Relaxed surfaces of FeAl (P4/mmm)

Miller indices refer to the conventional cell with roughly a = 2.6 Å, c = 3.6 Å. A slab's termination, or an adsorbate's site, needn't be the most stable one. Unless it was free, the lattice is the bulk crystal's, which may come from another functional.

A (101) slab (10 Al and 10 Fe atoms), relaxed in r2SCAN:
20
Lattice="2.6231 0 0 0 9.0934 0 0 0 22.7102" pbc="T T F"
Al 1.307 0.667 6.88
Al 1.307 5.212 6.881
Fe 2.618 2.912 7.187
Fe 2.618 7.459 7.187
Fe 2.618 1.49 9.229
Al 1.307 3.789 9.198
Fe 2.618 6.037 9.23
Al 1.307 8.335 9.197
Al 1.307 2.261 11.361
Fe 2.618 4.535 11.363
Al 1.307 6.808 11.363
Fe 2.618 9.081 11.362
Al 1.307 0.733 13.526
Fe 2.618 3.031 13.495
Al 1.307 5.28 13.528
Fe 2.618 7.578 13.496
Fe 2.618 1.611 15.537
Fe 2.618 6.158 15.539
Al 1.307 3.857 15.846
Al 1.307 8.404 15.845

A (101) slab with F added as an adsorbate (30 Al, 1 F and 30 Fe atoms, net moment 0.3 μB), relaxed in r2SCAN with the first 36 atoms held:
61
Lattice="7.8693 0 0 0 9.0934 0 0 0 22.7102" pbc="T T F"
Al 1.307 0.667 5.63
Al 3.93 0.667 5.63
Al 6.553 0.667 5.63
Al 1.307 5.212 5.631
Al 3.93 5.212 5.631
Al 6.553 5.212 5.631
Fe 2.618 2.912 5.937
Fe 5.241 2.912 5.937
Fe 7.864 2.912 5.937
Fe 2.618 7.459 5.937
Fe 5.241 7.459 5.937
Fe 7.864 7.459 5.937
Al 1.307 3.789 7.948
Al 3.93 3.789 7.948
Al 6.553 3.789 7.948
Al 1.307 8.335 7.947
Al 3.93 8.335 7.947
Al 6.553 8.335 7.947
Fe 2.618 1.49 7.979
Fe 5.241 1.49 7.979
Fe 7.864 1.49 7.979
Fe 2.618 6.037 7.98
Fe 5.241 6.037 7.98
Fe 7.864 6.037 7.98
Al 1.307 2.261 10.111
Al 3.93 2.261 10.111
Al 6.553 2.261 10.111
Fe 2.618 4.535 10.113
Fe 5.241 4.535 10.113
Fe 7.864 4.535 10.113
Al 1.307 6.808 10.113
Al 3.93 6.808 10.113
Al 6.553 6.808 10.113
Fe 2.618 9.081 10.112
Fe 5.241 9.081 10.112
Fe 7.864 9.081 10.112
Al 3.933 0.731 12.248
Al 6.549 0.731 12.248
Fe 2.618 3.02 12.232
Fe 7.864 3.02 12.232
Fe 5.241 7.566 12.225
Al 1.307 0.726 12.256
Fe 5.241 3.043 12.26
Al 1.307 5.276 12.299
Al 3.923 5.273 12.273
Al 6.56 5.273 12.273
Fe 0.004 7.569 12.304
Fe 2.61 7.569 12.304
Fe 2.631 1.569 14.257
Fe 5.241 1.598 14.278
Fe 7.851 1.569 14.257
Fe 2.663 6.1 14.339
Fe 5.241 6.137 14.26
Fe 7.819 6.1 14.339
Al 1.307 3.767 14.545
Al 3.959 8.409 14.522
Al 6.524 8.409 14.522
Al 3.928 3.823 14.599
Al 6.555 3.823 14.599
Al 1.307 8.512 14.672
F 1.307 7.114 15.807

A (101) slab (30 Al and 30 Fe atoms), relaxed in r2SCAN with the first 36 atoms held:
60
Lattice="7.8693 0 0 0 9.0934 0 0 0 22.7102" pbc="T T F"
Al 1.307 0.667 5.63
Al 3.93 0.667 5.63
Al 6.553 0.667 5.63
Al 1.307 5.212 5.631
Al 3.93 5.212 5.631
Al 6.553 5.212 5.631
Fe 2.618 2.912 5.937
Fe 5.241 2.912 5.937
Fe 7.864 2.912 5.937
Fe 2.618 7.459 5.937
Fe 5.241 7.459 5.937
Fe 7.864 7.459 5.937
Al 1.307 3.789 7.948
Al 3.93 3.789 7.948
Al 6.553 3.789 7.948
Al 1.307 8.335 7.947
Al 3.93 8.335 7.947
Al 6.553 8.335 7.947
Fe 2.618 1.49 7.979
Fe 5.241 1.49 7.979
Fe 7.864 1.49 7.979
Fe 2.618 6.037 7.98
Fe 5.241 6.037 7.98
Fe 7.864 6.037 7.98
Al 1.307 2.261 10.111
Al 3.93 2.261 10.111
Al 6.553 2.261 10.111
Fe 2.618 4.535 10.113
Fe 5.241 4.535 10.113
Fe 7.864 4.535 10.113
Al 1.307 6.808 10.113
Al 3.93 6.808 10.113
Al 6.553 6.808 10.113
Fe 2.618 9.081 10.112
Fe 5.241 9.081 10.112
Fe 7.864 9.081 10.112
Fe 2.618 3.029 12.244
Fe 5.241 3.03 12.244
Fe 7.865 3.029 12.244
Fe 2.617 7.577 12.244
Fe 5.241 7.577 12.244
Fe 7.865 7.577 12.244
Al 1.307 0.732 12.277
Al 3.93 0.732 12.276
Al 6.553 0.732 12.276
Al 1.307 5.279 12.276
Al 3.93 5.279 12.276
Al 6.553 5.279 12.276
Fe 2.618 1.612 14.286
Fe 5.241 1.614 14.286
Fe 7.865 1.612 14.286
Fe 2.619 6.159 14.282
Fe 5.241 6.16 14.284
Fe 7.864 6.159 14.282
Al 1.307 3.857 14.594
Al 3.929 3.858 14.597
Al 6.553 3.858 14.597
Al 1.307 8.403 14.599
Al 3.93 8.405 14.596
Al 6.552 8.405 14.596
